Relaxed structures: P-43m Cu3NbS4(100) on Fm-3m NaCl(100)

2 cells of Cu3NbS4(100) on 4 of NaCl(100), with [011] along [011]; the film is strained by +1.9% and +1.9% in the plane and −0.4% along its normal. The learned potential PET-MAD placed the film on the substrate, for up to three pairs of terminations. DFT then relaxed up to 6 Å on each side of the interface, with the rest of the substrate held and the rest of the film rigid, and the same atoms of each slab alone.

The interface (28 Cl, 24 Cu, 28 Na, 8 Nb and 32 S atoms), relaxed in r2SCAN+rVV10:
120
Lattice="7.8509 0 0 0 7.8509 0 0 0 53.76" pbc="T T F"
Cl 1.966 1.96 7.078
Cl 5.891 1.96 7.078
Cl 1.966 5.886 7.078
Cl 5.891 5.886 7.078
Na 0.003 3.925 7.184
Na 3.929 3.925 7.184
Na 0.003 7.85 7.184
Na 3.929 7.85 7.184
Cl 0.003 -0.001 9.923
Cl 3.928 -0.001 9.923
Na 1.974 1.968 9.892
Na 5.899 1.968 9.892
Cl 0.003 3.925 9.923
Cl 3.928 3.925 9.923
Na 1.974 5.893 9.892
Na 5.899 5.893 9.892
Na 0 0 12.69
Na 3.926 0 12.69
Cl 1.963 1.963 12.69
Cl 5.888 1.963 12.69
Na 0 3.926 12.69
Na 3.926 3.926 12.69
Cl 1.963 5.888 12.69
Cl 5.888 5.888 12.69
Cl 0 0 15.466
Cl 3.926 0 15.466
Na 1.963 1.963 15.466
Na 5.888 1.963 15.466
Cl 0 3.926 15.466
Cl 3.926 3.926 15.466
Na 1.963 5.888 15.466
Na 5.888 5.888 15.466
Na 0 0 18.242
Na 3.926 0 18.242
Cl 1.963 1.963 18.242
Cl 5.888 1.963 18.242
Na 0 3.926 18.242
Na 3.926 3.926 18.242
Cl 1.963 5.888 18.242
Cl 5.888 5.888 18.242
Na 1.959 1.916 21.018
Na 5.884 1.983 21.033
Cl 0.011 3.925 20.971
Cl 3.907 3.925 20.971
Na 1.959 5.933 21.018
Na 5.885 5.866 21.032
Cl 3.964 -0.001 21.059
Cl 7.805 -0.001 21.059
Cl 1.954 1.915 23.748
Na 0.226 3.925 23.665
Na 3.682 3.925 23.664
Cl 1.954 5.935 23.748
Na 0.007 0 23.928
Na 3.902 0 23.927
Cl 5.88 2.116 23.864
Cl 5.88 5.735 23.864
Cu 5.877 3.927 25.439
S 3.969 3.923 26.724
S 7.779 3.924 26.728
S 3.96 7.849 26.763
S 7.782 7.85 26.765
Nb 1.946 7.849 27.892
Cu 3.941 1.927 28.043
Cu 7.802 1.927 28.046
Cu 3.94 5.919 28.043
Cu 7.802 5.921 28.046
Nb 5.872 3.924 28.054
S 1.946 1.87 29.276
S 1.946 5.978 29.277
S 5.871 2.027 29.372
S 5.87 5.821 29.372
Cu 5.869 3.925 30.73
Cu 1.945 7.85 30.657
S 3.838 0.003 32.087
S 3.976 3.92 32.089
S 7.764 3.928 32.087
S 0.051 7.846 32.089
Cu 3.904 1.96 33.416
Cu 7.836 1.961 33.405
Nb 5.87 3.921 33.409
Cu 3.91 5.886 33.405
Cu 7.829 5.885 33.416
Nb 1.944 7.846 33.409
S 1.937 1.891 34.73
S 5.872 2.026 34.728
S 5.863 5.816 34.73
S 1.947 5.951 34.728
Cu 5.867 3.921 36.12
Cu 1.942 7.846 36.12
S 3.838 0.003 37.511
S 3.976 3.92 37.513
S 7.764 3.928 37.511
S 0.051 7.846 37.513
Cu 3.904 1.96 38.839
Cu 7.836 1.961 38.828
Nb 5.87 3.921 38.832
Cu 3.91 5.886 38.828
Cu 7.829 5.885 38.839
Nb 1.944 7.846 38.832
S 1.937 1.891 40.154
S 5.872 2.026 40.151
S 5.863 5.816 40.154
S 1.947 5.951 40.151
Cu 1.935 7.846 41.506
Cu 5.863 3.922 41.581
S 0.046 7.848 42.875
S 3.83 7.849 42.871
S 3.993 3.924 42.979
S 7.737 3.922 42.977
Cu 3.954 1.915 44.213
Cu 7.78 1.918 44.21
Cu 3.955 5.933 44.209
Cu 7.783 5.926 44.213
Nb 1.941 7.849 44.18
Nb 5.866 3.923 44.364
S 1.936 1.915 45.529
S 5.864 1.939 45.517
S 1.941 5.938 45.536
S 5.864 5.909 45.513
Cu 1.927 0.003 46.698

The strained slab of P-43m Cu3NbS4(100) alone (24 Cu, 8 Nb and 32 S atoms), relaxed in r2SCAN+rVV10:
64
Lattice="7.8509 0 0 0 7.8509 0 0 0 34.56" pbc="T T F"
Cu 5.866 3.921 6.702
S 3.96 3.923 7.86
S 7.771 3.923 7.86
S 3.928 7.849 7.886
S 7.802 7.849 7.887
Nb 1.94 7.849 9.04
Cu 3.95 1.907 9.198
Cu 7.781 1.908 9.198
Nb 5.866 3.924 9.232
Cu 3.949 5.939 9.196
Cu 7.78 5.941 9.198
S 1.94 1.875 10.427
S 1.94 5.973 10.428
S 5.865 2.021 10.534
S 5.864 5.827 10.533
Cu 1.939 7.85 11.813
Cu 5.864 3.926 11.89
S 3.833 0.004 13.247
S 3.971 3.921 13.248
S 7.759 3.929 13.247
S 0.046 7.847 13.248
Cu 3.899 1.961 14.575
Cu 7.831 1.962 14.564
Nb 5.865 3.922 14.568
Cu 3.905 5.887 14.564
Cu 7.824 5.886 14.575
Nb 1.939 7.847 14.568
S 1.932 1.892 15.889
S 5.867 2.026 15.887
S 5.858 5.817 15.889
S 1.942 5.952 15.887
Cu 5.862 3.922 17.279
Cu 1.937 7.847 17.279
S 3.833 0.004 18.67
S 3.971 3.921 18.672
S 7.759 3.929 18.67
S 0.046 7.847 18.672
Cu 3.899 1.961 19.998
Cu 7.831 1.962 19.987
Nb 5.865 3.922 19.991
Cu 3.905 5.887 19.987
Cu 7.824 5.886 19.998
Nb 1.939 7.847 19.991
S 1.932 1.892 21.313
S 5.867 2.026 21.311
S 5.858 5.817 21.313
S 1.942 5.952 21.311
Cu 5.857 3.923 22.741
Cu 1.93 7.847 22.665
S 0.042 7.849 24.034
S 3.826 7.85 24.03
S 3.988 3.925 24.138
S 7.732 3.923 24.136
Nb 1.936 7.85 25.339
Cu 3.949 1.916 25.372
Cu 7.775 1.919 25.369
Cu 3.95 5.934 25.368
Cu 7.778 5.927 25.372
Nb 5.861 3.924 25.523
S 1.931 1.916 26.688
S 5.859 1.94 26.676
S 1.936 5.939 26.695
S 5.859 5.91 26.672
Cu 1.922 0.004 27.857
